Relaxed structures from a DFT study of interstitial H near the interface of SiO2 on Si(110)

They can include metastable forms and reference structures, such as a clean host or a free molecule. Learned potentials proposed many of the starting structures, and made any amorphous part.

A periodic cell (H13O146Si304, charge -1), relaxed in HSE06:
463
Lattice="10.8886 11.5491 0 -10.8886 11.5491 0 -0.1241 0.8352 31.0585" pbc="T T T"
Si 1.528 4.096 0.551
Si -9.379 11.863 0.65
Si 1.511 11.859 0.645
Si 1.528 15.642 0.553
Si 2.873 6.048 0.69
Si -2.93 6.083 0.657
Si 1.443 7.899 0.693
Si -8.16 9.865 0.741
Si 2.735 9.864 0.734
Si -2.962 13.721 0.653
Si 7.927 13.708 0.653
Si -2.93 17.637 0.667
Si 2.868 17.596 0.696
Si 1.438 19.447 0.7
Si -2.828 9.932 0.823
Si 8.057 9.921 0.831
Si -7.978 13.75 0.794
Si 2.912 13.746 0.793
Si -4.202 8.036 0.876
Si 6.676 8.03 0.91
Si -4.262 11.77 0.855
Si 6.625 11.76 0.855
Si -4.217 15.69 0.874
Si 6.675 15.682 0.874
Si -1.383 2.197 2.449
Si 0.023 4.111 2.439
Si -1.383 13.755 2.448
Si 0.028 15.672 2.445
Si 0.008 0.291 2.512
Si -1.367 6.04 2.462
Si 0.006 11.852 2.506
Si -1.379 17.589 2.478
Si -0.003 7.958 2.567
Si -1.344 9.908 2.628
Si -0.015 19.508 2.566
Si -1.359 21.455 2.644
Si 4.081 6.051 2.704
Si -6.889 9.883 2.721
Si 4.008 9.869 2.712
Si 4.074 17.587 2.712
Si -5.506 7.992 2.792
Si -5.543 11.802 2.784
Si 5.348 11.792 2.785
Si -6.827 13.763 2.808
Si 4.062 13.75 2.808
Si -5.485 15.677 2.807
Si 5.402 15.668 2.803
Si 5.408 7.991 2.851
Si 1.277 4.121 4.474
Si -2.698 6.039 4.466
Si 2.645 6.028 4.541
Si 1.305 7.964 4.542
Si -9.59 11.832 4.514
Si 1.284 11.836 4.511
Si 8.187 13.739 4.457
Si -2.701 13.751 4.457
Si 1.292 15.673 4.477
Si -2.728 17.634 4.472
Si 1.296 19.513 4.54
Si -4.054 7.969 4.608
Si -8.255 9.895 4.596
Si -2.705 9.902 4.562
Si 2.628 9.912 4.574
Si 8.153 9.855 4.569
Si -4.065 11.823 4.586
Si 6.835 11.808 4.582
Si -8.253 13.757 4.626
Si 2.636 13.754 4.626
Si -4.035 15.681 4.607
Si 6.841 15.667 4.611
Si 2.653 17.594 4.564
Si 6.748 7.964 4.764
Si -1.387 2.194 6.421
Si -0.039 4.121 6.432
Si -1.386 6.048 6.429
Si 4.032 5.981 6.435
Si -1.387 13.746 6.421
Si -0.036 15.676 6.423
Si -1.388 17.596 6.418
Si -0.031 0.273 6.455
Si -5.462 7.969 6.496
Si -0.034 7.968 6.476
Si -6.83 9.894 6.478
Si -1.377 9.898 6.491
Si 4.031 9.96 6.452
Si -5.464 11.82 6.483
Si -0.033 11.828 6.465
Si 5.43 11.845 6.467
Si -6.828 13.743 6.498
Si 4.061 13.761 6.498
Si -5.451 15.653 6.479
Si 5.431 15.678 6.495
Si 4.06 17.595 6.462
Si -0.037 19.517 6.476
Si -1.379 21.449 6.48
Si 5.216 7.969 6.789
H 4.21 7.967 8.157
Si 1.336 4.13 8.359
Si -2.753 6.049 8.357
Si 2.714 6.048 8.37
Si -4.113 7.973 8.42
Si 1.358 7.971 8.377
Si -8.182 9.896 8.406
Si -2.754 9.897 8.398
Si 2.716 9.894 8.392
Si 8.159 9.904 8.399
Si -9.54 11.823 8.375
Si -4.111 11.824 8.402
Si 1.344 11.816 8.385
Si 6.774 11.816 8.398
Si 2.697 13.746 8.405
Si 8.134 13.74 8.35
Si -8.192 13.752 8.405
Si -2.755 13.754 8.35
Si -4.112 15.679 8.406
Si 1.341 15.672 8.351
Si 6.781 15.671 8.409
Si -2.73 17.592 8.356
Si 2.705 17.596 8.384
Si 1.347 19.52 8.386
Si 6.837 7.974 8.46
Si -1.387 2.193 10.271
Si -0.033 4.119 10.271
Si -1.38 6.054 10.271
Si 4.067 6.054 10.295
Si -5.467 7.974 10.347
Si -0.011 7.973 10.299
Si 5.429 7.973 10.337
Si -6.827 9.896 10.337
Si -1.375 9.894 10.304
Si 4.066 9.89 10.323
Si -10.904 11.823 10.301
Si -5.472 11.822 10.319
Si -0.029 11.827 10.296
Si 5.416 11.817 10.32
Si -6.83 13.749 10.32
Si -1.387 13.749 10.271
Si 4.059 13.744 10.32
Si -5.472 15.675 10.325
Si -0.021 15.673 10.276
Si 5.417 15.67 10.324
Si -1.377 17.596 10.277
Si 4.063 17.598 10.309
Si -0.016 19.522 10.311
Si -1.369 21.451 10.311
Si 1.332 4.134 12.194
Si -2.741 6.053 12.193
Si 2.706 6.051 12.21
Si 1.343 7.975 12.238
Si -2.728 9.896 12.226
Si 8.16 9.89 12.231
Si -9.551 11.817 12.23
Si -4.097 11.811 12.225
Si 1.332 11.81 12.224
Si 6.791 11.806 12.225
Si -8.206 13.75 12.225
Si -2.749 13.748 12.191
Si 2.682 13.741 12.225
Si 8.14 13.738 12.191
Si -4.099 15.679 12.229
Si 1.338 15.676 12.2
Si 6.791 15.673 12.229
Si -2.742 17.608 12.197
Si 2.7 17.6 12.222
Si 1.339 19.524 12.247
Si -4.099 7.983 12.268
Si 6.781 7.983 12.273
Si -8.188 9.898 12.264
Si 2.707 9.899 12.253
Si -1.363 2.191 14.084
Si -0.024 4.123 14.113
Si -1.384 6.061 14.107
Si 4.084 6.072 14.12
Si -5.467 11.822 14.137
Si 5.421 11.815 14.137
Si -6.814 13.735 14.112
Si -1.363 13.739 14.085
Si 4.074 13.727 14.112
Si -5.477 15.666 14.137
Si -0.024 15.672 14.117
Si 5.411 15.66 14.137
Si -1.385 17.608 14.109
Si 4.086 17.617 14.123
Si -5.468 7.993 14.2
Si -0.014 7.974 14.173
Si 5.425 7.993 14.208
Si -6.846 9.902 14.212
Si -1.385 9.887 14.159
Si 4.04 9.898 14.21
Si -0.02 11.813 14.151
Si -0.018 19.523 14.18
Si -1.386 21.438 14.161
Si -0.019 23.363 14.154
Si 1.464 4.106 15.94
Si 1.466 15.652 15.942
Si -2.813 6.052 15.969
Si 2.718 6.067 16.017
Si -2.81 9.902 16.04
Si 8.08 9.901 16.042
Si 6.789 11.85 16.043
Si -4.1 11.852 16.043
Si -2.675 13.748 16.012
Si 8.213 13.746 16.012
Si -4.097 15.642 16.034
Si 6.792 15.64 16.033
Si -2.813 17.602 15.973
Si 2.719 17.614 16.019
Si 1.3 7.965 16.142
Si -9.558 11.848 16.089
Si 1.329 11.846 16.088
Si -8.113 13.714 16.05
Si 2.776 13.711 16.051
Si 1.301 19.514 16.145
Si -4.183 7.985 16.184
Si 6.705 7.985 16.193
Si -8.219 9.897 16.16
Si 2.67 9.896 16.159
Si 0.178 4.193 17.838
Si -1.385 5.936 17.787
Si 0.179 15.742 17.84
Si -1.384 17.485 17.789
Si -1.249 2.33 17.907
Si -1.472 9.967 17.942
Si -1.249 13.88 17.909
Si -1.47 21.516 17.943
Si 4.036 5.974 17.953
Si -0.214 7.962 17.988
Si -5.429 11.791 17.984
Si -0.044 11.823 18.019
Si 5.46 11.789 17.985
Si -6.758 13.729 17.988
Si 4.131 13.726 17.988
Si -5.421 15.654 17.985
Si 5.467 15.651 17.985
Si 4.037 17.522 17.954
Si -0.212 19.511 17.991
Si -0.043 23.372 18.019
Si -6.903 9.976 18.146
Si 3.984 9.975 18.147
Si -5.611 7.935 18.151
Si 5.278 7.935 18.156
O -2.293 5.507 19.104
O -2.281 14.309 19.125
O 8.607 14.307 19.123
O -2.289 17.057 19.108
H -7.657 13.74 19.179
H 3.232 13.739 19.18
O 0.996 4.337 19.279
O 3.11 5.907 19.309
O -2.347 10.107 19.34
O 8.545 10.105 19.341
O -4.468 11.695 19.319
O 6.422 11.692 19.319
O 0.997 15.887 19.28
O 3.112 17.456 19.31
O -10.031 11.616 19.383
O 0.856 11.615 19.383
O -4.507 15.673 19.365
O 6.381 15.671 19.365
O -7.762 10.3 19.53
O 3.126 10.301 19.531
O -4.816 7.67 19.589
O 6.069 7.666 19.596
Si -2.925 4.135 19.688
Si -2.925 15.685 19.69
Si 1.904 5.322 20.194
Si -3.458 10.846 20.242
Si 7.433 10.844 20.243
Si 1.905 16.872 20.195
Si 0.285 7.921 20.27
Si -9.127 10.668 20.337
Si 1.76 10.668 20.337
Si 0.287 19.471 20.272
O 1.059 9.269 20.725
O 1.059 20.82 20.727
O 1.05 6.569 20.758
O 1.053 18.12 20.76
H -1.031 7.936 20.932
H -1.03 19.484 20.935
Si -4.78 8.182 21.115
Si 6.109 8.181 21.12
O -4.217 9.695 21.087
O 6.674 9.694 21.089
O -2.598 4.128 21.245
O -2.602 15.678 21.247
O -2.815 11.889 21.294
O 8.077 11.888 21.294
O 2.479 4.508 21.453
O 2.48 16.057 21.454
O -8.956 11.461 21.724
O 1.929 11.46 21.726
O -6.255 8.225 21.793
O 4.634 8.228 21.8
O -3.909 7.204 22.089
O -3.909 18.752 22.094
O -5.959 15.507 22.347
O 4.93 15.503 22.345
O -7.828 13.646 22.359
O 3.058 13.645 22.359
Si -7.554 15.229 22.514
Si 3.334 15.227 22.514
Si -2.174 4.593 22.708
Si -2.176 16.142 22.711
O -1.712 6.151 22.793
Si -3.201 12.371 22.787
Si 7.691 12.37 22.786
O -4.292 13.552 22.793
O 6.599 13.551 22.79
O -1.711 17.699 22.796
Si -8.832 12.521 22.933
Si 2.054 12.52 22.934
O -0.947 3.705 23.237
O -0.949 15.252 23.237
Si -2.791 7.261 23.278
Si -2.79 18.81 23.282
O 0.684 1.678 23.422
Si -6.439 8.338 23.397
Si 4.453 8.34 23.404
O -2.471 8.853 23.445
O 0.681 13.226 23.424
Si -4.823 14.955 23.373
Si 6.067 14.954 23.37
O -2.468 20.401 23.445
O -3.542 4.376 23.567
O -3.883 11.148 23.556
O 7.01 11.148 23.557
O -1.876 12.811 23.57
O 9.016 12.812 23.567
O -3.543 15.925 23.571
O -7.667 9.294 23.765
O 3.224 9.296 23.774
Si -0.698 2.282 23.968
O 2.925 4.046 24.046
O 4.104 6.873 24.009
O -5.059 8.904 24.04
O 5.834 8.905 24.046
Si -0.701 13.83 23.969
O 2.927 15.594 24.046
O 4.101 18.42 24.001
Si -3.656 9.702 24.192
Si 7.237 9.703 24.194
O -8.22 11.777 24.237
O 2.666 11.778 24.24
O 0.799 10.055 24.628
O 0.797 21.606 24.617
H 0.392 9.19 24.655
H 0.385 20.744 24.656
O -3.051 6.839 24.841
Si -8.497 10.267 24.756
Si 2.393 10.269 24.763
O -5.559 14.821 24.818
O 5.333 14.82 24.816
O -3.048 18.39 24.845
Si -7.006 15.343 25.336
Si 3.887 15.342 25.335
Si 3.596 6.697 25.54
Si 3.598 18.245 25.534
O -0.782 2.534 25.573
O 1.994 6.955 25.645
O -0.786 14.083 25.574
O 1.997 18.502 25.645
O -3.279 9.928 25.743
O 7.621 9.93 25.743
O -0.602 7.15 25.937
O -0.599 18.702 25.939
O -1.823 4.879 26.136
O 3.99 5.228 26.086
Si -2.082 6.472 26.089
O -1.819 16.431 26.138
O 3.995 16.778 26.082
Si -2.079 18.025 26.093
O -8.006 10.027 26.285
O 2.885 10.033 26.292
H -4.2 12.257 26.273
H 6.7 12.257 26.279
O -7.639 14.227 26.298
O 3.254 14.229 26.3
O -6.528 7.838 26.369
O 4.354 7.837 26.381
Si 0.805 7.031 26.735
Si 0.808 18.58 26.736
Si -1.424 3.438 26.753
Si -4.101 10.887 26.774
Si 6.796 10.886 26.775
Si -1.425 14.99 26.754
O 5.335 10.263 26.944
O -5.561 10.264 26.954
Si -6.804 9.273 27.064
Si 4.088 9.277 27.07
O -2.765 7.032 27.437
O -2.754 14.357 27.438
O 8.138 14.351 27.437
O -2.759 18.584 27.443
O -9.504 12.844 27.606
O 1.387 12.845 27.603
O 0.888 5.757 27.691
O 1.015 8.3 27.694
Si -8.231 13.823 27.734
Si 2.659 13.824 27.734
O 0.89 17.306 27.693
O 1.021 19.85 27.694
O -0.396 3.587 27.994
O -0.396 15.136 27.995
O -3.385 10.869 28.218
O 7.506 10.861 28.222
O -1.005 12.018 28.379
O 9.882 12.014 28.389
O 2.187 3.626 28.494
O -1.189 9.422 28.526
O 2.188 15.175 28.494
O -1.184 20.968 28.526
Si 0.808 4.456 28.617
O -7.014 8.9 28.626
O 3.886 8.916 28.634
O -7.126 13.042 28.62
O 3.762 13.04 28.621
Si 0.809 16.005 28.618
O -3.514 4.953 28.722
O -3.516 16.51 28.727
Si -3.48 6.549 28.798
Si -10.33 12.109 28.782
Si 0.56 12.11 28.777
Si -3.435 14.916 28.801
Si 7.456 14.908 28.8
Si -3.476 18.107 28.805
O -4.989 7.134 28.874
Si 0.371 9.174 28.874
O 1.128 10.603 28.934
Si -1.947 10.802 28.901
Si 8.942 10.794 28.908
O -4.954 14.399 28.882
O 5.937 14.392 28.882
O -4.982 18.699 28.88
Si 0.377 20.722 28.875
O 1.132 22.152 28.939
Si -6.131 7.993 29.642
Si 4.758 7.997 29.652
Si -6.081 13.611 29.712
Si 4.808 13.606 29.713
O -2.608 6.981 30.103
O -2.586 14.48 30.12
O 8.305 14.477 30.12
O -2.606 18.536 30.112
O 0.577 4.851 30.165
O -10.192 12.863 30.206
O 0.695 12.862 30.202
O 0.578 16.398 30.166
O 0.493 8.503 30.332
O 0.501 20.05 30.332
O 3.739 7.001 30.42
O 3.75 18.557 30.439
O -2.064 10.881 30.5
O 8.822 10.864 30.507
H 3.533 10.707 30.636
O -5.361 12.449 30.569
O 5.526 12.442 30.568
O -5.371 8.985 30.659
O 5.501 8.974 30.694
H -7.344 10.703 30.657
O -6.896 14.578 30.716
O 3.996 14.575 30.717
H -5.301 16.581 30.802
H 5.591 16.574 30.801
